Relaxed structures from a DFT study of Co(CH2CHCH2)(CO)3 adsorbed on Co(0001)

They can include metastable forms and reference structures, such as a clean host or a free molecule. Learned potentials proposed many of the starting structures, and made any amorphous part.

A slab (C6Co101H5O3, net moment 163.6 μB), relaxed in rev-vdW-DF2 with the first 50 atoms held:
115
Lattice="12.3913 0 0 -6.1956 10.7311 0 0 0 22.5" pbc="T T F"
Co 0 1.431 6
Co 2.478 1.431 6
Co 4.956 1.431 6
Co 7.435 1.431 6
Co 9.913 1.431 6
Co -1.239 3.577 6
Co 1.239 3.577 6
Co 3.717 3.577 6
Co 6.196 3.577 6
Co 8.674 3.577 6
Co -2.478 5.723 6
Co 0 5.723 6
Co 2.478 5.723 6
Co 4.957 5.723 6
Co 7.435 5.723 6
Co -3.717 7.87 6
Co -1.239 7.87 6
Co 1.239 7.87 6
Co 3.717 7.87 6
Co 6.196 7.87 6
Co -4.957 10.016 6
Co -2.478 10.016 6
Co 0 10.016 6
Co 2.478 10.016 6
Co 4.957 10.016 6
Co 1.239 0.715 8.001
Co 3.717 0.715 8.001
Co 6.196 0.715 8.001
Co 8.674 0.715 8.001
Co 11.152 0.715 8.001
Co 0 2.862 8.001
Co 2.478 2.862 8.001
Co 4.957 2.862 8.001
Co 7.435 2.862 8.001
Co 9.913 2.862 8.001
Co -1.239 5.008 8.001
Co 1.239 5.008 8.001
Co 3.717 5.008 8.001
Co 6.196 5.008 8.001
Co 8.674 5.008 8.001
Co -2.478 7.154 8.001
Co 0 7.154 8.001
Co 2.478 7.154 8.001
Co 4.957 7.154 8.001
Co 7.435 7.154 8.001
Co -3.717 9.3 8.001
Co -1.239 9.3 8.001
Co 1.239 9.3 8.001
Co 3.717 9.3 8.001
Co 6.196 9.3 8.001
Co 2.469 1.429 10.045
Co 4.951 1.432 10.037
Co 7.433 1.441 10.044
Co 9.921 1.428 10.038
Co -1.233 3.574 10.041
Co 3.712 3.579 10.033
Co -2.482 5.72 10.028
Co 0.011 5.742 10.019
Co 2.483 5.721 10.034
Co 4.961 5.722 10.039
Co -3.719 7.876 10.039
Co -1.229 7.869 10.044
Co 3.72 7.868 10.038
Co 6.199 7.867 10.037
Co -4.958 10.03 10.046
Co -2.477 10.015 10.036
Co 0.002 10.018 10.036
Co 2.48 10.012 10.031
Co 4.958 10.021 10.04
Co -0.004 1.445 10.076
Co 1.212 3.565 10.061
Co 6.2 3.572 10.052
Co 8.664 3.577 10.061
Co 7.442 5.718 10.051
Co 1.234 7.869 10.051
Co 1.267 5.001 11.946
Co -1.206 5.07 11.945
Co 1.244 0.735 12.025
Co 3.711 0.716 11.974
Co 6.177 0.702 11.968
Co 8.667 0.679 11.95
Co 11.141 0.69 12.014
Co 7.381 2.844 12.04
Co 9.871 2.826 11.998
Co 2.488 2.878 11.963
Co 4.929 2.86 11.973
Co 3.722 5.011 11.976
Co 6.189 5.022 11.974
Co 8.707 5.022 12.032
Co -2.503 7.179 11.958
Co 0.023 7.192 12.036
Co 2.5 7.155 11.973
Co 4.96 7.152 11.982
Co 7.437 7.15 11.981
Co -3.722 9.311 11.976
Co -1.249 9.314 11.971
Co 1.242 9.31 11.975
Co 3.716 9.29 11.971
Co 6.198 9.269 11.959
Co -0.063 2.869 12.166
C 8.938 3.153 13.613
C 0.015 1.392 13.668
C -0.764 5.639 13.664
H 11.559 0.701 13.943
H 0.981 0.845 13.911
Co -1.888 4.128 14.025
O 7.888 2.822 14.143
O -0.178 6.525 14.239
C -0.075 2.633 14.459
H 0.856 3.197 14.585
C -2.662 4.985 15.326
C -1.098 2.87 15.42
H 10.573 2.07 15.615
O -3.177 5.54 16.196
H -0.809 3.44 16.305

A slab (C6Co101H5O3, net moment 163.5 μB), relaxed in rev-vdW-DF2 with the first 50 atoms held:
115
Lattice="12.3913 0 0 -6.1956 10.7311 0 0 0 22.5" pbc="T T F"
Co 0 1.431 6
Co 2.478 1.431 6
Co 4.956 1.431 6
Co 7.435 1.431 6
Co 9.913 1.431 6
Co -1.239 3.577 6
Co 1.239 3.577 6
Co 3.717 3.577 6
Co 6.196 3.577 6
Co 8.674 3.577 6
Co -2.478 5.723 6
Co 0 5.723 6
Co 2.478 5.723 6
Co 4.957 5.723 6
Co 7.435 5.723 6
Co -3.717 7.87 6
Co -1.239 7.87 6
Co 1.239 7.87 6
Co 3.717 7.87 6
Co 6.196 7.87 6
Co -4.957 10.016 6
Co -2.478 10.016 6
Co 0 10.016 6
Co 2.478 10.016 6
Co 4.957 10.016 6
Co 1.239 0.715 8.001
Co 3.717 0.715 8.001
Co 6.196 0.715 8.001
Co 8.674 0.715 8.001
Co 11.152 0.715 8.001
Co 0 2.862 8.001
Co 2.478 2.862 8.001
Co 4.957 2.862 8.001
Co 7.435 2.862 8.001
Co 9.913 2.862 8.001
Co -1.239 5.008 8.001
Co 1.239 5.008 8.001
Co 3.717 5.008 8.001
Co 6.196 5.008 8.001
Co 8.674 5.008 8.001
Co -2.478 7.154 8.001
Co 0 7.154 8.001
Co 2.478 7.154 8.001
Co 4.957 7.154 8.001
Co 7.435 7.154 8.001
Co -3.717 9.3 8.001
Co -1.239 9.3 8.001
Co 1.239 9.3 8.001
Co 3.717 9.3 8.001
Co 6.196 9.3 8.001
Co -0.009 1.423 10.038
Co 2.478 1.44 10.037
Co 4.957 1.429 10.032
Co 7.439 1.433 10.039
Co -1.242 3.578 10.031
Co 6.201 3.579 10.033
Co 8.684 3.572 10.045
Co -2.487 5.738 10.027
Co 0.017 5.713 10.041
Co 4.94 5.72 10.046
Co 7.425 5.723 10.038
Co -1.249 7.867 10.044
Co 1.238 7.874 10.029
Co 3.716 7.866 10.034
Co 6.19 7.868 10.037
Co -4.959 10.011 10.031
Co -2.481 10.017 10.038
Co -0.001 10.017 10.036
Co 2.48 10.02 10.039
Co 4.951 10.024 10.049
Co 9.922 1.436 10.068
Co 1.236 3.58 10.065
Co 3.713 3.581 10.057
Co 2.46 5.71 10.077
Co -3.715 7.867 10.053
Co 1.271 0.702 11.948
Co 3.733 0.712 11.972
Co 6.202 0.717 11.98
Co 8.659 0.718 11.978
Co 11.143 0.665 12.042
Co -0.008 2.825 11.985
Co 2.504 2.848 12.012
Co 4.994 2.845 11.956
Co 7.444 2.861 11.976
Co 9.906 2.895 12.035
Co 3.704 5.021 12.027
Co 6.186 5.003 11.974
Co 8.643 5.008 11.961
Co -1.258 5.091 11.952
Co -2.501 7.194 12.034
Co 0.033 7.186 11.95
Co 2.473 7.183 11.966
Co 4.947 7.154 11.977
Co 7.412 7.153 11.975
Co -3.721 9.315 11.972
Co -1.231 9.319 11.97
Co 1.239 9.315 11.976
Co 3.704 9.287 11.973
Co 6.201 9.281 11.968
Co 1.212 4.957 12.153
C -0.656 2.132 13.616
C 2.527 4.283 13.659
C -1.587 5.709 13.679
H 2.697 3.203 13.939
H 3.481 4.847 13.912
Co -0.803 3.985 14.011
O 11.542 1.065 14.171
O -2.07 6.64 14.274
C 1.398 4.827 14.439
H 1.371 5.916 14.557
C -1.931 3.711 15.309
C 0.682 4.064 15.404
H 1.024 3.045 15.613
O 9.727 3.525 16.18
H 0.326 4.605 16.283

A slab (C6Co101H5O3, net moment 163.4 μB), relaxed in rev-vdW-DF2 with the first 50 atoms held:
115
Lattice="12.3913 0 0 -6.1956 10.7311 0 0 0 22.5" pbc="T T F"
Co 0 1.431 6
Co 2.478 1.431 6
Co 4.956 1.431 6
Co 7.435 1.431 6
Co 9.913 1.431 6
Co -1.239 3.577 6
Co 1.239 3.577 6
Co 3.717 3.577 6
Co 6.196 3.577 6
Co 8.674 3.577 6
Co -2.478 5.723 6
Co 0 5.723 6
Co 2.478 5.723 6
Co 4.957 5.723 6
Co 7.435 5.723 6
Co -3.717 7.87 6
Co -1.239 7.87 6
Co 1.239 7.87 6
Co 3.717 7.87 6
Co 6.196 7.87 6
Co -4.957 10.016 6
Co -2.478 10.016 6
Co 0 10.016 6
Co 2.478 10.016 6
Co 4.957 10.016 6
Co 1.239 0.715 8.001
Co 3.717 0.715 8.001
Co 6.196 0.715 8.001
Co 8.674 0.715 8.001
Co 11.152 0.715 8.001
Co 0 2.862 8.001
Co 2.478 2.862 8.001
Co 4.957 2.862 8.001
Co 7.435 2.862 8.001
Co 9.913 2.862 8.001
Co -1.239 5.008 8.001
Co 1.239 5.008 8.001
Co 3.717 5.008 8.001
Co 6.196 5.008 8.001
Co 8.674 5.008 8.001
Co -2.478 7.154 8.001
Co 0 7.154 8.001
Co 2.478 7.154 8.001
Co 4.957 7.154 8.001
Co 7.435 7.154 8.001
Co -3.717 9.3 8.001
Co -1.239 9.3 8.001
Co 1.239 9.3 8.001
Co 3.717 9.3 8.001
Co 6.196 9.3 8.001
Co 2.478 1.428 10.008
Co 4.961 1.443 10.044
Co 7.438 1.434 10.034
Co 9.921 1.432 10.047
Co 8.681 3.579 10.038
Co -2.479 5.716 10.039
Co -0.014 5.721 10.031
Co 2.47 5.725 10.029
Co 7.425 5.723 10.037
Co -3.726 7.866 10.036
Co -1.246 7.871 10.03
Co 1.24 7.874 10.028
Co 3.718 7.875 10.041
Co 6.186 7.87 10.043
Co -4.965 10.013 10.031
Co -2.481 10.011 10.031
Co -0.003 10.017 10.037
Co 2.479 10.016 10.035
Co 4.957 10.033 10.049
Co -0.005 1.456 10.082
Co -1.212 3.578 10.089
Co 1.236 3.574 10.053
Co 3.726 3.579 10.059
Co 6.188 3.575 10.055
Co 4.943 5.724 10.053
Co 1.273 0.681 11.943
Co 3.735 0.666 11.943
Co 6.21 0.699 11.967
Co 8.659 0.705 11.965
Co 11.149 0.727 12.032
Co 2.537 2.786 11.982
Co 4.998 2.852 12.049
Co 7.45 2.858 11.97
Co 9.897 2.861 11.974
Co -1.297 5.043 12.018
Co 3.67 5.024 12.007
Co 6.186 5.022 11.979
Co 8.64 5.013 11.967
Co 1.216 5.057 11.987
Co -2.5 7.175 11.963
Co 0.005 7.199 11.951
Co 2.477 7.171 11.969
Co 4.943 7.155 11.986
Co 7.42 7.157 11.982
Co -3.723 9.288 11.974
Co -1.238 9.297 11.977
Co 1.244 9.303 11.976
Co 3.715 9.304 11.979
Co 6.192 9.293 11.977
Co 0.021 2.829 12.246
C 0.139 4.717 13.532
C 3.383 2.961 13.694
C -0.88 1.854 13.843
H 11.147 0.773 13.874
Co 1.719 3.773 14.012
O -0.853 5.149 14.115
O 4.46 2.702 14.19
H 1.088 1.047 14.304
H 10.746 2.48 14.331
C 0.442 1.922 14.477
C 2.316 4.891 15.208
C 0.807 2.768 15.552
H 0.038 3.402 16.002
O 2.693 5.62 16.018
H 1.575 2.407 16.238
